Relaxed point defects in NiGe2 (Cmce)

Each is one defect in a periodic cell, named by the atoms that it adds and removes. Nearby atoms may have rearranged, and its site needn't be the most stable one. Unless it was free, the lattice is the bulk crystal's, which may come from another functional.

One interstitial Se atom (Ge48Ni24Se), relaxed in r2SCAN with the lattice free:
73
Lattice="-10.9372 -0.3198 -0.1449 5.1365 -8.6467 -5.7393 0.8164 17.6767 23.1476" pbc="T T T"
Ge -0.405 -7.924 -4.871
Ge -3.076 -7.515 -4.357
Ge 2.381 -7.435 -4.411
Ni 3.919 -6.01 -2.971
Ni -4.308 -5.865 -2.893
Ge -5.415 -3.929 -1.991
Ge -2.733 -4.398 -1.489
Ge 2.735 -4.285 -1.457
Ge 0.027 -3.832 -0.987
Ni -6.727 -3.158 -0.098
Ni -9.665 -0.33 -0.079
Ni -1.27 -0.168 -0.069
Ni -4.214 -3.019 -0.043
Ge -0.086 -2.101 0.85
Ge -2.771 -1.631 1.404
Ge 2.699 -1.501 1.485
Ge -5.477 -2.214 1.89
Ge -0.096 0.663 1.929
Ni -6.686 -0.317 2.798
Ni -4.163 -0.058 2.784
Ge -5.304 1.883 3.745
Ge 0.022 -0.988 3.783
Ge -8.035 1.284 4.223
Ge -2.591 1.41 4.296
Ge 0.197 2.003 4.791
Ni -6.512 2.727 5.678
Ni -3.977 2.889 5.703
Ge -5.241 0.828 6.619
Ge 0.208 3.802 6.634
Ge -7.967 4.14 7.129
Ge -2.496 4.3 7.14
Ge -2.526 1.421 7.176
Ge 2.948 1.589 7.211
Ge -5.278 3.677 7.646
Ni -4.007 5.696 8.51
Ni 1.463 2.915 8.594
Ni -6.497 5.596 8.573
Ni -1.101 2.91 8.671
Ge 0.301 4.817 9.36
Ge -2.472 7.379 9.933
Ge -2.681 4.265 10.03
Ge -7.75 7.266 9.985
Ge 2.914 4.624 10.198
Ge -5.278 4.771 10.543
Ge -10.394 7.791 10.483
Ni -6.17 8.634 11.486
Ge -0.345 5.719 11.57
Ni -3.665 8.713 11.58
Ni 1.913 6.359 11.737
Ni -2.575 5.939 11.789
Ge -4.96 6.553 12.345
Ge 3.379 7.565 13.131
Ge -2.168 7.594 13.273
Ge -4.963 9.578 13.446
Ge 0.643 6.965 13.726
Ni -0.675 8.877 14.523
Ni 1.823 8.963 14.529
Ge -4.965 7.788 15.268
Ge 0.486 10.882 15.366
Ge -7.709 10.077 15.8
Ge -2.216 10.288 15.9
Ge -4.952 10.528 16.263
Ni -0.836 11.702 17.331
Ni 1.68 11.702 17.317
Se -4.873 12.115 18.275
Ge -2.077 13.291 18.828
Ge -7.921 12.692 18.873
Ge 0.44 12.591 19.289
Ni -8.771 14.647 20.161
Ni -0.36 14.703 20.234
Ge -7.35 16.023 21.684
Ge -1.897 16.124 21.661
Ge -4.625 16.606 22.219
